Relaxed structures: P42/nmc Zn3P2(100) on I-42d CuInSe2(110)

1 cell of Zn3P2(100) on 2 of CuInSe2(110), with [010] along [1-10]; the film is strained by +2.7% and +2.3% in the plane and −1.5% along its normal. The learned potential PET-MAD placed the film on the substrate, for up to three pairs of terminations. DFT then relaxed up to 6 Å on each side of the interface, with the rest of the substrate held and the rest of the film rigid, and the same atoms of each slab alone.

The interface (22 Cu, 22 In, 48 P, 44 Se and 72 Zn atoms), relaxed in r2SCAN+rVV10:
208
Lattice="4.7131 6.689 0 -9.4933 6.689 0 0 0 57.6" pbc="T T F"
Se -6.941 7.616 6.618
Se 0.162 7.616 6.618
Se -2.388 4.078 6.785
Se -4.778 10.767 6.785
In -9.012 6.515 7.489
In -1.908 6.515 7.489
Cu -6.826 9.763 7.506
Cu 0.277 9.763 7.506
Cu -6.184 6.815 8.727
Cu 0.919 6.815 8.727
Se -5.91 4.343 8.83
Se 1.193 4.343 8.83
In -1.187 3.265 8.931
In -3.577 9.954 8.931
Se -3.761 7.378 9.062
Se 3.342 7.378 9.062
Se -7.209 7.451 10.831
Se -0.106 7.451 10.831
Cu -2.399 6.683 10.937
Cu 4.705 6.683 10.937
In -4.744 3.377 10.954
In 2.359 3.377 10.954
Se -2.302 4.273 11.088
Se -4.692 10.962 11.088
Se -1.115 0.937 12.879
Se -3.506 7.626 12.879
Cu -1.195 3.345 13.002
In -5.942 6.689 13.002
In 1.161 6.689 13.002
Cu -3.585 10.034 13.002
Se 1.099 4.08 13.126
Se -1.291 10.769 13.126
Se -2.453 4.08 14.924
Se -4.843 10.769 14.924
In 0 0 15.048
Cu -4.747 3.344 15.048
Cu 2.357 3.344 15.048
In -2.39 6.689 15.048
Se -7.057 7.626 15.171
Se 0.046 7.626 15.171
Se -5.862 4.282 16.97
Se 1.241 4.282 16.97
In -1.195 3.345 17.093
Cu -5.942 6.689 17.093
Cu 1.161 6.689 17.093
In -3.585 10.034 17.093
Se -3.648 7.424 17.217
Se 3.455 7.424 17.217
Se -7.199 7.424 19.015
Se -0.096 7.424 19.015
Cu 0 0 19.139
In -4.747 3.344 19.139
In 2.357 3.344 19.139
Cu -2.39 6.689 19.139
Se -2.31 4.282 19.263
Se -4.701 10.971 19.263
Se -1.115 0.937 21.061
Se -3.506 7.626 21.061
Cu -1.195 3.345 21.185
In -5.942 6.689 21.185
In 1.161 6.689 21.185
Cu -3.585 10.034 21.185
Se 1.099 4.08 21.308
Se -1.291 10.769 21.308
Se -2.451 4.072 23.102
Se -4.854 10.78 23.08
In 0.003 0.009 23.225
In -2.397 6.684 23.238
Cu -7.129 10.016 23.211
Cu -0.025 10.023 23.221
Se 0.042 7.624 23.349
Se -7.057 7.626 23.354
Se 1.252 4.297 25.101
Se -5.813 4.283 25.153
In -3.511 10.027 25.17
In -1.172 3.34 25.258
Cu -5.941 6.671 25.257
Cu 1.168 6.7 25.283
Se -3.667 7.442 25.401
Se 3.465 7.42 25.398
Se -0.106 7.414 27.182
In 2.306 3.345 27.285
Se -2.362 4.39 27.341
Se -7.168 7.416 27.273
Se -4.698 10.964 27.344
Cu -2.441 6.85 27.446
In -0.083 9.989 27.387
Cu 4.65 6.716 27.451
P -1.396 1.083 29.045
Zn -5.574 6.557 29.011
Zn 0.94 6.702 29.241
Zn -3.338 9.909 29.218
Zn -1.106 3.58 29.334
P 1.194 4.306 29.333
P -3.539 7.6 29.282
P -5.969 4.289 29.384
Zn -8.604 7.72 29.593
Zn 3.529 5.554 29.8
Zn -2.085 6.548 30.743
Zn -4.601 3.332 31.024
P -4.787 10.887 31.236
Zn -2.179 1.61 31.276
Zn 2.143 3.362 31.272
P -2.358 4.211 31.284
P -7.094 7.561 31.288
P 0.023 7.61 31.27
Zn -4.772 8.375 31.298
Zn -7.327 5.17 31.576
P -1.182 0.867 33.22
P -5.927 4.232 33.232
P 1.213 4.208 33.22
Zn -3.809 5.267 33.203
Zn 0.869 6.547 33.225
P -3.574 7.589 33.207
Zn -1.458 8.579 33.185
Zn -5.676 11.887 33.228
Zn -1.106 3.737 33.253
Zn -8.367 8.008 33.25
Zn -7.301 5.194 34.931
Zn -4.873 8.494 34.926
Zn -2.225 1.6 35.172
Zn 2.182 3.527 35.213
P -2.43 4.213 35.173
P -7.111 7.603 35.216
P -0.02 7.606 35.17
P -4.806 10.902 35.214
Zn -4.67 3.326 35.455
Zn -2.236 6.625 35.456
P -1.252 0.923 37.161
Zn -1.183 3.793 37.163
P 1.144 4.245 37.159
P -6.032 4.26 37.163
Zn -5.75 6.594 37.169
Zn 0.848 6.597 37.158
P -3.604 7.566 37.162
Zn -8.421 8.107 37.16
Zn -3.432 9.914 37.167
Zn -5.718 11.95 37.162
Zn -4.669 3.325 38.868
Zn -2.24 6.627 38.87
Zn 2.177 3.53 39.108
P -7.115 7.606 39.108
P -0.018 7.604 39.146
P -4.808 10.904 39.112
Zn -2.226 1.599 39.153
P -2.43 4.213 39.152
Zn -7.307 5.197 39.395
Zn -4.877 8.496 39.398
P -1.189 0.884 41.099
Zn -1.123 3.719 41.1
P 1.205 4.204 41.098
P -5.932 4.261 41.097
Zn -3.785 5.231 41.097
Zn 0.888 6.555 41.096
P -3.504 7.565 41.098
Zn -8.357 8.029 41.102
Zn -1.393 8.602 41.096
Zn -5.673 11.912 41.102
Zn -7.301 5.194 42.806
Zn -4.873 8.494 42.801
Zn -2.225 1.6 43.046
P -2.43 4.213 43.047
P -0.02 7.606 43.045
Zn 2.182 3.527 43.087
P -7.111 7.603 43.091
P -4.806 10.902 43.089
Zn -4.67 3.326 43.33
Zn -2.236 6.625 43.331
P -1.252 0.923 45.036
Zn -1.183 3.793 45.038
P 1.144 4.245 45.033
P -6.032 4.26 45.038
Zn -5.75 6.594 45.044
Zn 0.848 6.597 45.033
P -3.604 7.566 45.037
Zn -8.421 8.107 45.035
Zn -3.432 9.914 45.041
Zn -5.718 11.95 45.037
Zn -4.652 3.302 46.673
Zn -2.213 6.602 46.747
P -2.438 4.16 46.995
P 0.01 7.619 46.989
P -7.12 7.667 46.954
P -4.871 10.861 46.956
Zn -2.139 1.559 47.081
Zn 2.041 3.601 47.095
Zn -7.479 5.302 47.219
Zn -4.842 8.451 47.195
Zn -3.89 5.142 48.802
Zn -1.398 8.662 48.8
Zn -1.166 3.679 48.938
Zn 0.904 6.594 48.931
P -3.411 7.444 48.932
P -1.085 0.796 49.035
P -6.157 4.369 48.982
P 1.08 4.276 49.132
Zn -8.234 7.962 49.057
Zn -5.537 11.803 49.062
Zn -4.902 8.493 50.359
Zn -2.427 1.754 50.625
Zn -4.78 3.401 50.624
Zn -7.723 5.468 50.64
Zn -1.828 6.327 50.626
Zn 2.366 3.361 50.852
P -2.584 4.145 50.905
P -0.023 7.771 50.895
P -6.992 7.675 51.01
P -4.843 10.733 51.015

The strained slab of P42/nmc Zn3P2(100) alone (48 P and 72 Zn atoms), relaxed in r2SCAN+rVV10:
120
Lattice="4.7131 6.689 0 -9.4933 6.689 0 0 0 35.84" pbc="T T F"
P 3.289 7.636 6.908
P 1.365 4.006 6.978
P -3.663 7.55 7.081
P -1.303 10.908 7.104
Zn -5.582 6.412 7.481
Zn -3.194 9.728 7.49
Zn 0.723 1.693 7.578
Zn 1.341 6.283 7.598
Zn -5.42 12.429 7.827
Zn -0.65 4.162 7.943
Zn 0.155 9.785 8.476
Zn -2.215 6.617 8.608
Zn -2.054 1.691 9.078
Zn 2.331 3.512 9.137
P -7.189 7.546 9.089
P -0.036 7.488 9.089
P -2.514 4.201 9.204
Zn -4.817 8.332 9.21
P -4.704 10.844 9.233
Zn -7.055 5.017 9.263
P -1.212 0.906 11.094
P 1.211 4.194 11.09
Zn 0.88 6.551 11.12
P -3.575 7.586 11.117
Zn -8.353 8 11.122
Zn -5.564 11.966 11.149
Zn -1.107 3.722 11.173
P -5.927 4.238 11.18
Zn -3.829 5.267 11.157
Zn -1.466 8.602 11.154
Zn -7.307 5.199 12.824
Zn -4.879 8.499 12.819
Zn -2.231 1.605 13.065
Zn 2.176 3.533 13.106
P -2.436 4.218 13.066
P -7.117 7.609 13.109
P -0.026 7.612 13.063
P -4.812 10.907 13.107
Zn -4.676 3.331 13.348
Zn -2.242 6.631 13.35
P -1.258 0.929 15.055
Zn -1.189 3.799 15.056
P -6.038 4.266 15.056
P 1.138 4.25 15.052
Zn -5.756 6.599 15.062
Zn 0.842 6.603 15.052
P -3.61 7.571 15.056
Zn -8.428 8.112 15.053
Zn -3.438 9.919 15.06
Zn -5.724 11.956 15.056
Zn -4.675 3.33 16.761
Zn -2.246 6.632 16.764
Zn -2.232 1.604 17.046
Zn 2.171 3.536 17.001
P -2.436 4.218 17.046
P -7.121 7.612 17.002
P -0.024 7.609 17.039
P -4.814 10.91 17.006
Zn -7.313 5.202 17.288
Zn -4.883 8.502 17.291
P -1.195 0.89 18.992
Zn -1.129 3.724 18.993
P 1.199 4.209 18.992
P -5.938 4.267 18.99
Zn -3.791 5.237 18.991
Zn 0.882 6.56 18.99
P -3.51 7.571 18.991
Zn -8.363 8.035 18.995
Zn -1.399 8.608 18.989
Zn -5.679 11.918 18.995
Zn -7.307 5.199 20.699
Zn -4.879 8.499 20.694
Zn -2.231 1.605 20.939
P -2.436 4.218 20.941
P -0.026 7.612 20.938
Zn 2.176 3.533 20.98
P -7.117 7.609 20.984
P -4.812 10.907 20.982
Zn -4.676 3.331 21.223
Zn -2.242 6.631 21.224
P -1.258 0.929 22.929
Zn -1.189 3.799 22.931
P -6.038 4.266 22.931
P 1.138 4.25 22.927
Zn -5.756 6.599 22.937
Zn 0.842 6.603 22.926
P -3.61 7.571 22.93
Zn -8.428 8.112 22.928
Zn -3.438 9.919 22.935
Zn -5.724 11.956 22.93
Zn -4.657 3.308 24.566
Zn -2.219 6.607 24.641
P -7.126 7.672 24.848
P -4.877 10.867 24.849
P -2.444 4.166 24.888
P 0.004 7.624 24.882
Zn -2.145 1.564 24.974
Zn 2.035 3.607 24.988
Zn -7.485 5.308 25.112
Zn -4.848 8.457 25.088
Zn -3.896 5.147 26.695
Zn -1.404 8.667 26.694
Zn -1.172 3.685 26.831
Zn 0.898 6.6 26.825
P -3.417 7.449 26.826
P -1.091 0.801 26.928
P -6.163 4.374 26.875
P 1.074 4.282 27.025
Zn -8.24 7.968 26.95
Zn -5.543 11.808 26.955
Zn -4.908 8.498 28.253
Zn -2.433 1.759 28.518
Zn -4.786 3.407 28.517
Zn -7.729 5.474 28.533
Zn -1.834 6.333 28.519
Zn 2.36 3.366 28.745
P -2.59 4.151 28.798
P -0.029 7.777 28.788
P -6.998 7.68 28.903
P -4.849 10.738 28.908

The interface (22 Cu, 22 In, 48 P, 44 Se and 72 Zn atoms), relaxed in r2SCAN+rVV10:
208
Lattice="4.7131 6.689 0 -9.4933 6.689 0 0 0 57.6" pbc="T T F"
Se -6.941 7.616 6.51
Se 0.162 7.616 6.51
Se -2.388 4.078 6.677
Se -4.778 10.767 6.677
In -9.012 6.515 7.382
In -1.908 6.515 7.382
Cu -6.826 9.763 7.399
Cu 0.277 9.763 7.399
Cu -6.184 6.815 8.619
Cu 0.919 6.815 8.619
Se -5.91 4.343 8.723
Se 1.193 4.343 8.723
In -1.187 3.265 8.824
In -3.577 9.954 8.824
Se -3.761 7.378 8.955
Se 3.342 7.378 8.955
Se -7.209 7.451 10.723
Se -0.106 7.451 10.723
In -4.744 3.377 10.846
In 2.359 3.377 10.846
Cu -2.399 6.683 10.83
Cu 4.705 6.683 10.83
Se -2.302 4.273 10.981
Se -4.692 10.962 10.981
Se -1.115 0.937 12.771
Se -3.506 7.626 12.771
Cu -1.195 3.345 12.895
In -5.942 6.689 12.895
In 1.161 6.689 12.895
Cu -3.585 10.034 12.895
Se 1.099 4.08 13.018
Se -1.291 10.769 13.018
Se -2.453 4.08 14.817
Se -4.843 10.769 14.817
In 0 0 14.94
Cu -4.747 3.344 14.94
Cu 2.357 3.344 14.94
In -2.39 6.689 14.94
Se -7.057 7.626 15.064
Se 0.046 7.626 15.064
Se -5.862 4.282 16.863
Se 1.241 4.282 16.863
In -1.195 3.345 16.986
Cu -5.942 6.689 16.986
Cu 1.161 6.689 16.986
In -3.585 10.034 16.986
Se -3.648 7.424 17.11
Se 3.455 7.424 17.11
Se -7.199 7.424 18.908
Se -0.096 7.424 18.908
Cu 0 0 19.032
In -4.747 3.344 19.032
In 2.357 3.344 19.032
Cu -2.39 6.689 19.032
Se -2.31 4.282 19.155
Se -4.701 10.971 19.155
Se -1.115 0.937 20.954
Se -3.506 7.626 20.954
Cu -1.195 3.345 21.077
In -5.942 6.689 21.077
In 1.161 6.689 21.077
Cu -3.585 10.034 21.077
Se 1.099 4.08 21.201
Se -1.291 10.769 21.201
Se -2.455 4.072 22.985
Se -4.844 10.781 22.986
In -0.011 0.01 23.135
In -2.387 6.686 23.127
Cu -7.118 10.026 23.096
Cu -0.026 10.025 23.113
Se -7.072 7.637 23.238
Se 0.049 7.63 23.24
Se -5.817 4.306 25.024
Se 1.225 4.295 24.972
In -1.192 3.305 25.132
Cu -5.933 6.683 25.115
Cu 1.218 6.683 25.116
In -3.504 10.046 25.092
Se -3.673 7.453 25.27
Se 3.493 7.398 25.35
Se -0.011 7.464 27.067
In -7.139 9.957 27.053
Se -2.349 4.379 27.203
Se -7.126 7.344 27.194
Cu -2.439 6.874 27.274
In -0.106 10.038 27.275
Se -4.689 10.913 27.296
Cu 4.659 6.665 27.421
P -3.577 7.56 29.144
Zn -1.284 3.396 29.176
Zn -1.146 7.497 29.238
P -1.028 0.943 29.278
P 1.217 3.982 29.293
Zn -5.717 6.535 29.254
P -1.302 10.897 29.293
Zn 3.148 5.365 29.424
Zn -8.232 8.211 29.386
Zn -3.439 9.883 29.426
Zn -4.719 3.539 31.102
P -2.347 4.169 31.13
Zn -3.042 6.457 31.117
P 0.061 7.485 31.158
Zn 2.326 8.014 31.235
Zn -6.875 9.776 31.247
P -4.799 10.905 31.16
Zn -9.172 6.555 31.273
P -6.953 7.416 31.283
Zn 0.052 5.133 31.357
Zn -5.639 6.387 32.937
Zn -3.436 9.93 32.884
Zn -1.419 3.34 33.115
P 1.192 4.08 33.14
Zn -1.025 8.05 33.131
P -1.106 0.802 33.167
P -3.506 7.517 33.189
P -1.179 10.725 33.168
Zn 1.151 1.679 33.389
Zn 3.415 5.04 33.362
Zn -4.635 3.571 35.119
P -2.311 4.065 35.12
Zn 0.302 5.081 35.117
Zn -2.624 6.417 35.121
P -7.024 7.418 35.122
P 0.006 7.433 35.117
Zn 2.334 7.885 35.122
Zn -4.911 8.453 35.126
P -4.739 10.801 35.121
Zn -2.593 11.773 35.128
Zn 1.106 1.664 36.827
Zn 3.39 5.051 36.829
Zn -1.337 3.39 37.112
P 1.168 4.074 37.104
P -3.535 7.463 37.071
P 3.581 7.465 37.111
Zn -1.027 8.147 37.066
P -1.228 10.76 37.067
Zn -5.75 6.481 37.353
Zn -3.466 9.87 37.357
Zn -4.699 3.649 39.06
P -2.373 4.104 39.058
Zn 0.262 5.123 39.055
Zn -2.67 6.455 39.06
P -7.124 7.417 39.056
P -0.055 7.474 39.057
Zn 2.273 7.959 39.059
Zn -6.95 9.764 39.054
P -4.839 10.802 39.057
Zn -4.558 13.136 39.056
Zn -5.755 6.484 40.764
Zn -3.47 9.873 40.76
Zn -1.337 3.389 41.005
P 1.17 4.071 41.004
P -3.537 7.465 41.047
P 3.58 7.465 41.006
Zn -1.031 8.15 41.046
P -1.232 10.763 41.049
Zn 1.107 1.663 41.289
Zn 3.387 5.052 41.29
Zn -4.635 3.571 42.994
P -2.311 4.065 42.995
Zn 0.302 5.081 42.992
Zn -2.624 6.417 42.996
P -7.024 7.418 42.996
P 0.006 7.433 42.992
Zn 2.334 7.885 42.996
Zn -4.911 8.453 43
P -4.739 10.801 42.996
Zn -2.593 11.773 43.002
Zn 1.106 1.664 44.701
Zn 3.39 5.051 44.704
P -3.535 7.463 44.946
Zn -1.027 8.147 44.941
P -1.228 10.76 44.942
Zn -1.337 3.39 44.986
P 1.168 4.074 44.979
P 3.581 7.465 44.986
Zn -5.75 6.481 45.228
Zn -3.466 9.87 45.231
Zn -4.697 3.691 46.918
Zn 0.266 5.149 46.902
Zn -2.744 6.43 46.926
P -7.137 7.458 46.874
Zn 2.252 7.976 46.897
Zn -6.885 9.778 46.868
P -4.792 10.806 46.913
Zn -4.519 13.122 46.868
P -2.359 4.089 46.951
P -0.072 7.495 46.957
Zn -5.983 6.655 48.765
Zn -3.612 9.993 48.812
Zn -1.388 3.412 48.949
P 1.192 4.069 48.874
P -3.624 7.501 48.877
P 3.587 7.459 48.87
Zn -1.152 8.256 48.897
P -1.268 10.835 48.883
Zn 3.342 5.093 49.404
Zn 0.97 1.763 49.516
Zn 1.829 7.926 50.244
Zn -4.287 3.634 50.313
Zn 0.126 5.542 50.256
Zn -2.609 6.058 50.302
Zn -5.163 8.594 50.573
Zn -2.817 11.917 50.571
P -7.061 7.412 50.931
P -4.746 10.788 50.937
P -2.175 3.975 51.122
P -0.268 7.635 51.061

The strained slab of P42/nmc Zn3P2(100) alone (48 P and 72 Zn atoms), relaxed in r2SCAN+rVV10:
120
Lattice="4.7131 6.689 0 -9.4933 6.689 0 0 0 35.84" pbc="T T F"
P -3.487 7.617 6.892
P -1.332 10.676 6.893
P -0.985 0.842 6.991
P 1.174 3.906 6.991
Zn -1.2 8.293 7.108
Zn -1.127 3.236 7.282
Zn 2.97 5.353 7.286
Zn -5.345 6.209 7.308
Zn -8.281 8.275 7.281
Zn -3.416 9.855 7.585
P 0.096 7.38 8.817
Zn -4.818 3.704 8.866
P -2.454 4.173 8.897
Zn -2.806 6.557 8.863
Zn 0.256 5.047 8.997
P -6.909 7.308 8.956
Zn 2.347 8.008 8.995
P -4.914 10.905 9.007
Zn -9.158 6.519 9.086
Zn -6.927 9.693 9.083
Zn -5.589 6.383 10.717
Zn -3.482 9.902 10.731
Zn -0.875 8.062 10.842
Zn -1.419 3.425 10.863
P -1.113 0.806 10.952
P 1.167 4.051 10.954
P -3.474 7.491 10.979
P -1.212 10.707 10.977
Zn 3.38 5.062 11.195
Zn 1.09 1.684 11.279
Zn -4.626 3.565 12.905
P -2.302 4.059 12.906
Zn 0.31 5.075 12.903
Zn -2.616 6.411 12.907
P -7.015 7.412 12.908
P 0.015 7.427 12.903
Zn 2.342 7.879 12.908
Zn -4.902 8.447 12.911
P -4.73 10.795 12.907
Zn -2.585 11.767 12.914
Zn 1.115 1.658 14.613
Zn 3.399 5.045 14.615
Zn -1.329 3.384 14.898
P 1.177 4.068 14.89
P -3.526 7.457 14.857
P 3.589 7.459 14.897
Zn -1.018 8.142 14.852
P -1.219 10.755 14.853
Zn -5.741 6.475 15.139
Zn -3.458 9.864 15.143
Zn -4.69 3.643 16.846
P -2.365 4.099 16.844
Zn 0.271 5.117 16.841
Zn -2.661 6.449 16.846
P -7.115 7.411 16.842
P -0.046 7.468 16.843
Zn 2.282 7.953 16.845
Zn -6.942 9.759 16.84
P -4.83 10.796 16.843
Zn -4.549 13.13 16.842
Zn -3.461 9.867 18.545
Zn -5.746 6.478 18.55
Zn -1.329 3.383 18.791
P 1.178 4.066 18.789
P -3.529 7.459 18.833
P 3.589 7.459 18.792
Zn -1.023 8.145 18.832
P -1.224 10.758 18.835
Zn 1.116 1.657 19.074
Zn 3.395 5.047 19.076
Zn -4.626 3.565 20.779
P -2.302 4.059 20.781
Zn 0.31 5.075 20.778
Zn -2.616 6.411 20.782
P -7.015 7.412 20.782
P 0.015 7.427 20.778
Zn 2.342 7.879 20.782
Zn -4.902 8.447 20.786
P -4.73 10.795 20.782
Zn -2.585 11.767 20.788
Zn 1.115 1.658 22.487
Zn 3.399 5.045 22.489
P -3.526 7.457 22.732
Zn -1.018 8.142 22.727
P -1.219 10.755 22.727
Zn -1.329 3.384 22.772
P 1.177 4.068 22.765
P 3.589 7.459 22.772
Zn -5.741 6.475 23.014
Zn -3.458 9.864 23.017
Zn -4.688 3.685 24.704
P -2.351 4.083 24.737
Zn 0.274 5.143 24.688
Zn -2.736 6.424 24.712
P -7.128 7.453 24.66
P -0.064 7.489 24.743
Zn 2.261 7.97 24.683
Zn -6.876 9.773 24.654
P -4.784 10.801 24.699
Zn -4.511 13.116 24.654
Zn -5.974 6.649 26.551
Zn -3.603 9.988 26.598
Zn -1.379 3.406 26.735
P 1.201 4.063 26.66
P -3.615 7.495 26.663
P 3.596 7.453 26.656
Zn -1.144 8.251 26.683
P -1.26 10.829 26.669
Zn 3.35 5.088 27.19
Zn 0.978 1.758 27.302
Zn 0.134 5.537 28.042
Zn 1.837 7.92 28.03
Zn -4.279 3.628 28.099
Zn -2.6 6.052 28.088
Zn -5.154 8.588 28.359
Zn -2.809 11.911 28.356
P -7.053 7.406 28.716
P -4.738 10.783 28.723
P -0.26 7.629 28.846
P -2.166 3.969 28.907

The interface (22 Cu, 22 In, 48 P, 44 Se and 72 Zn atoms), relaxed in r2SCAN+rVV10:
208
Lattice="4.7131 6.689 0 -9.4933 6.689 0 0 0 60.48" pbc="T T F"
Se -6.941 7.616 7.209
Se 0.162 7.616 7.209
Se -2.388 4.078 7.376
Se -4.778 10.767 7.376
In -9.012 6.515 8.081
In -1.908 6.515 8.081
Cu -6.826 9.763 8.097
Cu 0.277 9.763 8.097
Cu -6.184 6.815 9.318
Cu 0.919 6.815 9.318
Se -5.91 4.343 9.421
Se 1.193 4.343 9.421
In -1.187 3.265 9.523
In -3.577 9.954 9.523
Se -3.761 7.378 9.654
Se 3.342 7.378 9.654
Se -7.209 7.451 11.422
Se -0.106 7.451 11.422
In -4.744 3.377 11.545
In 2.359 3.377 11.545
Cu -2.399 6.683 11.529
Cu 4.705 6.683 11.529
Se -2.302 4.273 11.68
Se -4.692 10.962 11.68
Se -1.115 0.937 13.47
Se -3.506 7.626 13.47
Cu -1.195 3.345 13.594
In -5.942 6.689 13.594
In 1.161 6.689 13.594
Cu -3.585 10.034 13.594
Se 1.099 4.08 13.717
Se -1.291 10.769 13.717
Se -2.453 4.08 15.516
Se -4.843 10.769 15.516
In 0 0 15.639
Cu -4.747 3.344 15.639
Cu 2.357 3.344 15.639
In -2.39 6.689 15.639
Se -7.057 7.626 15.763
Se 0.046 7.626 15.763
Se -5.862 4.282 17.561
Se 1.241 4.282 17.561
In -1.195 3.345 17.685
Cu -5.942 6.689 17.685
Cu 1.161 6.689 17.685
In -3.585 10.034 17.685
Se -3.648 7.424 17.808
Se 3.455 7.424 17.808
Se -7.199 7.424 19.607
Se -0.096 7.424 19.607
Cu 0 0 19.731
In -4.747 3.344 19.731
In 2.357 3.344 19.731
Cu -2.39 6.689 19.731
Se -2.31 4.282 19.854
Se -4.701 10.971 19.854
Se -1.115 0.937 21.653
Se -3.506 7.626 21.653
Cu -1.195 3.345 21.776
In -5.942 6.689 21.776
In 1.161 6.689 21.776
Cu -3.585 10.034 21.776
Se 1.099 4.08 21.9
Se -1.291 10.769 21.9
Se -2.492 4.088 23.664
Se -4.827 10.746 23.688
In -2.416 6.688 23.846
Cu -7.118 10.001 23.809
In -4.769 13.351 23.822
Cu -4.801 3.411 23.905
Se 0.004 7.686 23.894
Se -7.04 7.602 23.955
Se 1.175 4.345 25.6
In -1.228 3.342 25.836
Cu -5.935 6.517 25.819
Cu 1.063 6.75 25.824
Se 3.374 7.421 25.913
In -3.522 10.072 25.873
Se -5.771 4.157 25.98
Se -3.68 7.422 26.01
Cu -2.021 6.441 27.401
Se -7.21 7.476 27.647
In -7.088 10.092 27.725
Cu -0.046 0.055 27.849
Se -0.011 7.491 27.79
Se -2.441 4.205 27.947
Se -4.674 10.998 27.961
In -0.347 10.075 28.616
P 3.403 7.429 29.633
Zn 1.144 6.473 29.706
Zn -1.183 3.139 29.842
P 1.049 4.054 29.755
Zn -8.453 8.026 29.786
Zn 0.085 9.775 31.374
P -4.649 10.615 31.438
Zn 4.045 6.223 31.524
P -7.133 7.35 31.54
Zn 2.426 3.785 31.591
P 0.002 7.425 31.602
P -2.475 4.018 31.653
Zn -1.92 6.223 31.824
Zn -5.051 8.269 31.911
Zn -2.534 11.757 31.863
Zn -1.052 3.054 33.227
Zn 1.293 6.445 33.292
P -3.553 7.367 33.487
Zn -8.161 8.035 33.521
P -1.235 10.672 33.495
P 1.15 4 33.59
P 3.551 7.36 33.575
Zn -3.772 10.022 33.562
Zn -3.728 4.917 33.725
Zn -1.302 8.291 33.751
Zn 2.416 3.499 35.517
P -2.394 4.042 35.514
Zn -6.848 5.004 35.518
Zn -0.246 5.012 35.514
Zn 4.427 6.336 35.513
P 0.035 7.346 35.514
P -7.144 7.354 35.516
Zn -4.818 7.81 35.518
Zn 2.146 8.383 35.512
P -4.75 10.674 35.515
Zn -3.763 4.974 37.222
Zn -1.335 8.275 37.217
P 1.109 3.994 37.464
P -3.572 7.384 37.507
P 3.519 7.387 37.461
Zn -8.18 8.07 37.463
Zn -3.773 9.997 37.504
P -1.267 10.682 37.505
Zn -1.131 3.107 37.746
Zn 1.302 6.406 37.748
Zn 4.387 6.378 39.45
P -4.811 10.715 39.45
Zn 2.355 3.574 39.454
P -2.493 4.041 39.454
Zn -6.893 5.042 39.453
Zn -2.211 6.375 39.46
P -0.065 7.346 39.454
P -7.207 7.393 39.453
Zn -4.883 7.888 39.451
Zn 0.106 9.695 39.458
Zn -1.13 3.106 41.159
Zn 1.299 6.407 41.161
P 1.108 3.993 41.444
P -3.577 7.387 41.399
P 3.521 7.384 41.437
Zn -8.18 8.069 41.444
Zn -3.777 10 41.399
P -1.27 10.685 41.404
Zn -3.768 4.978 41.686
Zn -1.338 8.277 41.689
Zn 2.416 3.499 43.391
P -2.394 4.042 43.388
Zn -6.848 5.004 43.393
Zn -0.246 5.012 43.388
Zn 4.427 6.336 43.387
P 0.035 7.346 43.389
P -7.144 7.354 43.39
Zn -4.818 7.81 43.393
Zn 2.146 8.383 43.387
P -4.75 10.674 43.39
Zn -3.763 4.974 45.097
Zn -1.335 8.275 45.092
P 1.109 3.994 45.339
P 3.519 7.387 45.336
Zn -8.18 8.07 45.337
P -3.572 7.384 45.382
Zn -3.773 9.997 45.378
P -1.267 10.682 45.38
Zn -1.131 3.107 45.621
Zn 1.302 6.406 45.622
Zn 2.355 3.574 47.329
P -2.493 4.041 47.329
Zn -6.893 5.042 47.328
Zn -2.211 6.375 47.335
Zn 4.387 6.378 47.324
P -0.065 7.346 47.328
P -7.207 7.393 47.327
Zn -4.883 7.888 47.326
Zn 0.106 9.695 47.333
P -4.811 10.715 47.325
Zn -1.007 3.016 48.839
Zn 1.312 6.393 49.029
P -3.622 7.419 49.232
P -1.319 10.69 49.233
Zn -8.036 7.985 49.336
P 1.107 3.97 49.388
P 3.52 7.39 49.379
Zn -3.862 10.032 49.397
Zn -1.376 8.282 49.522
Zn -3.815 4.992 49.6
Zn -0.567 5.088 50.853
Zn 1.912 8.597 50.853
Zn -6.873 9.743 50.973
Zn -4.6 12.972 50.962
P 0.047 7.285 51.14
Zn -6.544 5.01 51.335
Zn -4.746 7.553 51.332
P -2.556 4.11 51.404
P -4.862 10.743 51.449
P -7.223 7.401 51.469
Zn -1.389 8.295 52.612
Zn -4.078 5.181 52.965
Zn -3.547 9.811 53.114
P -3.481 7.444 53.275
P -1.294 10.549 53.278
